Relaxed structures: P63/mmc Mg(0001) on P4/nmm Ba2OTe(001)

15 cells of Mg(0001) on 5 of Ba2OTe(001), with [25-70] along [120]; the film is strained by +1.5% and −2.3% in the plane and +0.3% along its normal. The learned potential PET-MAD placed the film on the substrate, for up to three pairs of terminations. DFT then relaxed up to 6 Å on each side of the interface, with the rest of the substrate held and the rest of the film rigid, and the same atoms of each slab alone.

The interface (Ba40Mg75O20Te20), relaxed in r2SCAN+rVV10:
155
Lattice="5.0417 10.0835 0 -10.0835 5.0417 0 0 0 44.8" pbc="T T F"
Ba -5.038 2.524 7.208
Ba 0.003 2.524 7.208
Ba -5.038 7.565 7.208
Ba 0.003 7.565 7.208
Ba -5.038 12.607 7.208
Te -7.561 5.045 7.53
Te -2.519 5.045 7.53
Te 2.523 5.045 7.53
Te -2.519 10.087 7.53
Te 2.523 10.087 7.53
O -5.037 2.526 9.588
O 0.005 2.526 9.588
O -5.037 7.567 9.588
O 0.005 7.567 9.588
O -5.037 12.609 9.588
Ba -2.528 2.521 10.49
Ba -5.048 5.042 10.494
Ba -0.006 5.042 10.494
Ba -7.57 7.563 10.49
Ba -2.528 7.563 10.49
Ba 2.514 7.563 10.49
Ba -5.048 10.083 10.494
Ba -0.006 10.083 10.494
Ba 5.036 10.083 10.494
Ba -2.528 12.605 10.49
O -7.563 5.042 11.371
O -2.521 5.042 11.371
O 2.521 5.042 11.371
O -2.521 10.084 11.371
O 2.521 10.084 11.371
Te -5.042 2.521 13.456
Te 0 2.521 13.456
Te -5.042 7.563 13.456
Te 0 7.563 13.456
Te -5.042 12.604 13.456
Ba -7.563 5.042 13.81
Ba -2.521 5.042 13.81
Ba 2.521 5.042 13.81
Ba -2.521 10.084 13.81
Ba 2.521 10.084 13.81
Ba -5.042 2.521 17.124
Ba 0 2.521 17.124
Ba -5.042 7.563 17.124
Ba 0 7.563 17.124
Ba -5.042 12.604 17.124
Te -7.563 5.042 17.478
Te -2.521 5.042 17.478
Te 2.521 5.042 17.478
Te -2.521 10.084 17.478
Te 2.521 10.084 17.478
O -5.042 2.521 19.563
O 0 2.521 19.563
O -5.042 7.563 19.563
O 0 7.563 19.563
O -5.042 12.604 19.563
Ba -2.51 2.512 20.437
Ba -5.044 5.043 20.433
Ba -7.576 7.569 20.442
Ba -5.042 10.093 20.449
Ba -0.005 10.075 20.443
Ba -2.529 12.607 20.449
Ba -0.007 5.043 20.456
Ba -2.515 7.563 20.452
Ba 2.518 7.559 20.452
Ba 5.04 10.078 20.452
O -2.542 5.028 21.328
O -7.549 5.054 21.334
O -7.561 10.075 21.334
O -2.522 10.085 21.323
O 2.512 10.087 21.328
Te -0.003 2.524 23.371
Te -5.007 7.567 23.422
Te -0.027 7.561 23.374
Te -5.031 12.598 23.359
Te -0.028 12.598 23.397
Ba -2.508 5.011 23.743
Ba -7.593 5.06 23.746
Ba -2.519 10.088 23.743
Ba 2.542 10.06 23.741
Ba 2.502 5.06 23.75
Mg -4.508 7.701 26.386
Mg -0.338 12.467 26.355
Mg -0.385 4.018 27.119
Mg -1.429 7.077 27.065
Mg -9.494 6.043 27.162
Mg 0.598 9.427 27.199
Mg -5.428 10.737 27.176
Mg -3.382 13.077 27.154
Mg -2.45 1.691 27.304
Mg -6.436 5.372 27.337
Mg 1.608 6.385 27.282
Mg -7.452 8.371 27.306
Mg 3.647 8.713 27.256
Mg -3.442 4.718 27.352
Mg -2.425 10.082 27.368
Mg -0.634 2.27 29.816
Mg -6.664 3.576 29.817
Mg -1.631 5.296 29.84
Mg 0.353 7.658 29.818
Mg -5.647 8.962 29.794
Mg -0.623 10.697 29.831
Mg -4.654 14.354 29.827
Mg -3.674 2.941 29.88
Mg 1.385 4.61 29.871
Mg -4.673 5.994 29.859
Mg -7.708 6.615 29.895
Mg 3.397 6.949 29.86
Mg -2.653 8.294 29.85
Mg 2.39 9.986 29.876
Mg -3.676 11.343 29.875
Mg -2.371 1.684 32.458
Mg -0.354 4.036 32.458
Mg -3.379 4.709 32.458
Mg -6.404 5.381 32.458
Mg -9.429 6.053 32.458
Mg 1.663 6.389 32.458
Mg -1.362 7.061 32.458
Mg -4.387 7.734 32.458
Mg -7.412 8.406 32.458
Mg 3.679 8.742 32.458
Mg 0.654 9.414 32.458
Mg -2.371 10.086 32.458
Mg -5.396 10.759 32.458
Mg -0.354 12.439 32.458
Mg -3.379 13.112 32.458
Mg -0.637 2.261 35.058
Mg -3.662 2.933 35.058
Mg -6.687 3.605 35.058
Mg 1.379 4.613 35.058
Mg -1.645 5.286 35.058
Mg -4.671 5.958 35.058
Mg -7.696 6.63 35.058
Mg 3.396 6.966 35.058
Mg 0.371 7.638 35.058
Mg -2.654 8.311 35.058
Mg -5.679 8.983 35.058
Mg 2.388 9.991 35.058
Mg -0.637 10.664 35.058
Mg -3.662 11.336 35.058
Mg -4.671 14.361 35.058
Mg -2.37 1.684 37.68
Mg -0.353 4.037 37.68
Mg -3.378 4.709 37.68
Mg -6.403 5.381 37.68
Mg -9.428 6.053 37.68
Mg 1.663 6.39 37.68
Mg -1.362 7.062 37.68
Mg -4.387 7.734 37.68
Mg -7.412 8.406 37.68
Mg 3.68 8.742 37.68
Mg 0.655 9.415 37.68
Mg -2.37 10.087 37.68
Mg -5.395 10.759 37.68
Mg -0.353 12.44 37.68
Mg -3.378 13.112 37.68

The strained slab of P63/mmc Mg(0001) alone (Mg75), relaxed in r2SCAN+rVV10:
75
Lattice="5.0417 10.0835 0 -10.0835 5.0417 0 0 0 24" pbc="T T F"
Mg -2.389 1.674 6.784
Mg -0.372 4.028 6.782
Mg -3.398 4.699 6.786
Mg -6.423 5.372 6.785
Mg -9.447 6.045 6.781
Mg 1.644 6.38 6.783
Mg -1.381 7.052 6.782
Mg -4.405 7.725 6.779
Mg -7.43 8.398 6.785
Mg 3.661 8.733 6.781
Mg 0.636 9.406 6.781
Mg -2.39 10.078 6.79
Mg -5.414 10.75 6.78
Mg -0.372 12.431 6.781
Mg -3.397 13.103 6.781
Mg -0.635 2.26 9.403
Mg -3.66 2.932 9.403
Mg -6.684 3.604 9.403
Mg 1.382 4.613 9.405
Mg -1.644 5.285 9.403
Mg -4.668 5.958 9.403
Mg -7.694 6.63 9.405
Mg 3.399 6.966 9.403
Mg 0.374 7.638 9.404
Mg -2.65 8.31 9.404
Mg -5.677 8.983 9.403
Mg 2.391 9.99 9.405
Mg -0.635 10.662 9.404
Mg -3.66 11.336 9.405
Mg -4.667 14.361 9.402
Mg -2.388 1.673 11.999
Mg -0.371 4.026 11.999
Mg -3.397 4.699 11.999
Mg -6.422 5.371 11.999
Mg -9.447 6.043 11.999
Mg 1.645 6.379 11.999
Mg -1.38 7.051 11.999
Mg -4.405 7.724 11.999
Mg -7.43 8.396 11.999
Mg 3.662 8.732 11.999
Mg 0.637 9.404 11.999
Mg -2.388 10.076 11.999
Mg -5.413 10.749 11.999
Mg -0.371 12.429 11.999
Mg -3.397 13.101 11.999
Mg -0.655 2.251 14.6
Mg -3.68 2.923 14.6
Mg -6.705 3.595 14.6
Mg 1.362 4.603 14.6
Mg -1.663 5.276 14.6
Mg -4.688 5.948 14.6
Mg -7.713 6.62 14.6
Mg 3.379 6.956 14.6
Mg 0.354 7.628 14.6
Mg -2.671 8.301 14.6
Mg -5.696 8.973 14.6
Mg 2.37 9.981 14.6
Mg -0.655 10.653 14.6
Mg -3.68 11.326 14.6
Mg -4.688 14.351 14.6
Mg -2.388 1.674 17.221
Mg -0.371 4.027 17.221
Mg -3.396 4.699 17.221
Mg -6.421 5.371 17.221
Mg -9.446 6.043 17.221
Mg 1.646 6.38 17.221
Mg -1.379 7.052 17.221
Mg -4.404 7.724 17.221
Mg -7.429 8.396 17.221
Mg 3.663 8.732 17.221
Mg 0.637 9.405 17.221
Mg -2.388 10.077 17.221
Mg -5.413 10.749 17.221
Mg -0.371 12.43 17.221
Mg -3.396 13.102 17.221
